Relaxed surfaces of SiZn2Te4 (I-4)

Miller indices refer to the conventional cell with roughly a = 5.8 Å, c = 11.7 Å. A slab's termination, or an adsorbate's site, needn't be the most stable one. Unless it was free, the lattice is the bulk crystal's, which may come from another functional.

A (001) slab (6 Si, 24 Te and 12 Zn atoms), relaxed in r2SCAN+rVV10 with the first 24 atoms held:
42
Lattice="5.8635 0 0 0 11.7271 0 0 0 32.0005" pbc="T T F"
Te 4.225 1.412 11.647
Te 1.638 4.451 11.647
Te 4.225 7.276 11.647
Te 1.638 10.315 11.647
Zn 0 2.932 13.044
Zn 0 8.795 13.044
Te 1.519 1.294 14.44
Te 4.344 4.57 14.44
Te 1.519 7.157 14.44
Te 4.344 10.433 14.44
Si 0 0 16
Zn 2.932 2.932 16
Si 0 5.864 16
Zn 2.932 8.795 16
Te 4.57 1.519 17.56
Te 1.294 4.344 17.56
Te 4.57 7.383 17.56
Te 1.294 10.208 17.56
Zn 2.932 0 18.957
Zn 2.932 5.864 18.957
Te 1.412 1.638 20.354
Te 4.451 4.225 20.354
Te 1.412 7.502 20.354
Te 4.451 10.089 20.354
Zn 2.932 0 8.406
Te 1.279 1.809 8.517
Te 4.355 4.324 8.464
Te 1.509 7.403 8.465
Te 4.585 9.919 8.518
Zn 0 5.863 10.014
Zn 0.001 0.001 10.128
Si 3.007 3.047 10.073
Si 2.857 8.681 10.073
Zn 5.756 0.174 21.91
Zn 0.109 5.689 21.91
Si 2.932 8.795 21.885
Si 2.932 2.932 21.99
Te 4.287 1.527 23.548
Te 1.577 4.336 23.549
Te 4.073 7.107 23.473
Te 1.791 10.483 23.473
Zn 0 8.795 23.553

A (110) slab (8 Si, 32 Te and 16 Zn atoms), relaxed in r2SCAN+rVV10:
56
Lattice="8.2923 0 0 0 11.827 0 0 0 30.8446" pbc="T T F"
Te 7.085 1.666 6.574
Te 3.981 6.458 7.459
Si 0.762 1.239 7.99
Zn 6.312 11.787 8.326
Te 4.138 10.578 9.048
Te 0.322 10.739 8.98
Te 4.234 4.25 9.108
Zn 1.946 2.996 9.225
Te 8.028 4.398 9.211
Zn 4.982 8.02 9.174
Te 1.941 7.428 11.024
Te 6.177 1.573 11.064
Si 8.209 5.863 11.183
Si 4.179 0.001 11.302
Zn 4.03 5.744 11.31
Zn 0.118 0.05 11.373
Te 6.184 7.428 11.404
Te 2.249 1.62 11.526
Te 4.289 10.223 13.243
Zn 6.254 2.998 13.324
Te 0.157 4.407 13.255
Zn 2.063 8.792 13.264
Te 8.142 10.243 13.405
Te 3.974 4.291 13.512
Te 1.959 1.557 15.29
Te 6.158 7.444 15.325
Si 4.163 5.89 15.449
Zn 4.11 11.807 15.388
Si 8.275 11.804 15.396
Te 6.28 1.53 15.52
Zn 0.036 5.894 15.457
Te 2.187 7.47 15.554
Te 0.172 10.204 17.333
Te 4.297 4.33 17.44
Zn 6.185 8.912 17.521
Zn 2.083 2.878 17.58
Te 8.15 4.309 17.602
Te 3.989 10.321 17.589
Te 1.897 7.534 19.319
Te 6.255 1.514 19.44
Si 8.26 5.914 19.543
Zn 4.028 5.963 19.471
Zn 0.116 11.658 19.534
Si 4.23 11.776 19.662
Te 2.205 1.515 19.82
Te 6.262 7.486 19.78
Zn 2.2 8.91 21.619
Te 4.411 10.311 21.634
Zn 7.457 2.107 21.67
Te 8.205 10.163 21.737
Te 0.008 4.665 21.796
Te 3.824 4.826 21.865
Zn 6.127 5.873 22.519
Si 3.384 7.152 22.854
Te 0.165 0.545 23.386
Te 5.353 7.58 24.27

A (001) slab (6 Si, 24 Te and 12 Zn atoms), relaxed in r2SCAN+rVV10 with the first 20 atoms held:
42
Lattice="5.8635 0 0 0 11.7271 0 0 0 30.6037" pbc="T T F"
Te 1.412 1.638 11.647
Te 4.451 4.225 11.647
Te 1.412 7.502 11.647
Te 4.451 10.089 11.647
Zn 2.932 0 13.044
Zn 2.932 5.864 13.044
Te 4.57 1.519 14.44
Te 1.294 4.344 14.44
Te 4.57 7.383 14.44
Te 1.294 10.208 14.44
Si 0 0 16
Zn 2.932 2.932 16
Si 0 5.864 16
Zn 2.932 8.795 16
Te 1.519 1.294 17.56
Te 4.344 4.57 17.56
Te 1.519 7.157 17.56
Te 4.344 10.433 17.56
Zn 0 2.932 18.957
Zn 0 8.795 18.957
Te 5.157 0.246 7.256
Zn 5.423 9.513 8.086
Te 1.2 3.978 8.49
Te 4.357 7.205 8.504
Te 1.973 10.22 8.549
Zn 4.963 2.223 8.847
Si 2.991 2.884 10.019
Zn 0.213 11.585 9.992
Zn 0.117 5.761 10.097
Si 3.042 8.636 10.134
Te 1.596 4.475 20.274
Te 4.267 7.251 20.273
Te 4.209 1.492 20.489
Te 1.656 10.234 20.488
Zn 5.863 5.863 21.83
Si 2.732 2.966 21.957
Si 3.133 8.76 21.955
Zn 0.001 -0.001 22.085
Te 3.924 4.799 23.46
Te 1.937 6.93 23.459
Te 1.319 1.76 23.579
Te 4.549 9.963 23.577

A (103) slab (4 Si, 16 Te and 8 Zn atoms), relaxed in r2SCAN+rVV10 with the first 12 atoms held:
28
Lattice="5.8635 0 0 -2.9318 10.5985 0 0 0 26.538" pbc="T T F"
Zn 2.932 4.166 10.782
Te 1.294 6.208 11.289
Zn 2.932 8.249 11.6
Te 1.412 10.388 11.845
Si 0 1.733 12.418
Te 4.57 3.864 12.865
Te -1.412 7.669 13.673
Zn 0 9.899 14.054
Te 1.294 1.342 14.56
Zn 2.932 3.383 14.872
Te 1.412 5.522 15.117
Si 2.932 7.466 15.69
Te 1.311 6.882 7.059
Te 4.304 0.596 7.445
Zn 2.445 9.001 8.032
Te 4.298 4.633 8.583
Zn -0.371 2.324 8.748
Si -0.004 6.576 9.095
Te -1.283 8.734 9.619
Te 1.562 1.903 10.44
Te 1.713 9.66 16.14
Te 4.454 2.774 16.976
Zn 0.004 5.099 17.313
Zn -0.295 9.258 17.641
Te -1.68 7.084 17.899
Si 2.519 2.713 18.507
Te 1.545 0.557 19.011
Te 1.415 4.592 19.525

A (101) slab (3 Si, 12 Te and 6 Zn atoms), relaxed in r2SCAN+rVV10 with the first 9 atoms held:
21
Lattice="5.8635 0 0 -2.9318 6.6004 0 0 0 29.4476" pbc="T T F"
Te -1.638 4.719 11.811
Zn 0 2.694 12.383
Te 4.451 0.568 13.158
Te 1.638 3.464 14.342
Si 2.932 1.391 15.01
Te -1.519 6.02 15.476
Zn 0 4.04 16.323
Te 4.225 2.114 17.064
Zn 0 0.089 17.637
Te 3.909 3.164 7.544
Zn 0.159 3.911 8.627
Te 1.61 6.012 8.975
Si 2.975 3.972 9.733
Te 1.366 2.014 10.223
Zn 0.086 6.578 11.073
Te 1.522 4.563 18.372
Te 1.669 0.837 19.526
Si -0.033 5.308 20.284
Te 4.273 3.475 20.888
Zn -0.388 1.228 21.037
Te 1.29 5.978 22.266

A (105) slab (5 Si, 20 Te and 10 Zn atoms), relaxed in r2SCAN+rVV10 with the first 14 atoms held:
35
Lattice="5.8635 0 0 -2.9318 15.8067 0 0 0 25.8434" pbc="T T F"
Te 1.294 3.599 11.076
Si 2.932 14.794 11.254
Te -1.412 9.972 11.517
Zn 2.932 5.531 11.803
Te 4.57 0.98 12.133
Zn 0 12.075 12.351
Te 1.412 7.573 12.485
Te -1.638 13.968 13.269
Si 2.932 9.356 13.448
Te 4.451 4.534 13.711
Zn 2.932 0.093 13.996
Te 1.638 11.349 14.326
Zn 0 6.637 14.545
Te 1.412 2.135 14.679
Te 1.351 5.161 7.071
Te 4.147 2.85 8.004
Te 1.419 9.355 8.14
Zn 2.492 7.099 8.415
Zn 0.005 1.216 8.608
Si 0.007 4.559 9.038
Te -1.295 15.319 9.306
Te 4.569 6.527 9.949
Zn 2.565 10.642 9.901
Zn 2.959 1.776 10.188
Te 1.426 13.005 10.254
Te 4.153 8.499 15.494
Si 2.893 3.995 15.715
Zn -0.361 10.67 15.774
Te 1.461 14.85 15.91
Te 1.482 5.849 16.552
Zn -0.147 1.404 16.71
Si -0.514 14.502 17.374
Te -1.394 12.242 17.506
Te 4.213 3.252 17.667
Te 1.282 0.294 18.722

A (102) slab (5 Si, 20 Te and 10 Zn atoms), relaxed in r2SCAN+rVV10 with the first 7 atoms held:
35
Lattice="5.8635 0 0 0 16.6554 0 0 0 22.8626" pbc="T T F"
Te 4.344 6.38 11.294
Zn 0 0.071 11.473
Zn 0 4.235 11.473
Si 0 8.398 11.473
Te 4.57 10.576 11.493
Te 4.451 14.465 11.538
Te 4.225 2.173 11.569
Te 4.384 6.318 6.615
Te 4.308 10.509 7.13
Te 4.202 2.067 7.275
Te 4.534 14.668 7.258
Zn 5.499 8.207 7.729
Zn 5.399 4.318 7.774
Si 5.483 12.556 7.863
Te 1.299 0.16 9.15
Si 2.912 2.126 9.355
Te 1.637 4.329 9.418
Zn 2.945 14.831 9.403
Te 1.542 8.135 9.459
Zn 2.914 10.352 9.47
Te 1.412 12.56 9.502
Te 1.469 12.579 13.29
Te 1.687 0.238 13.528
Zn 2.886 6.414 13.517
Si 2.865 14.644 13.52
Te 1.489 4.027 13.662
Te 1.239 8.455 13.691
Zn 3.083 10.391 13.743
Zn 5.529 0.165 15.1
Zn 5.458 12.418 15.103
Si 5.402 4.259 15.162
Te 4.165 14.697 15.702
Te 4.32 6.31 15.758
Te 4.274 10.43 15.988
Te 4.573 2.253 16.247
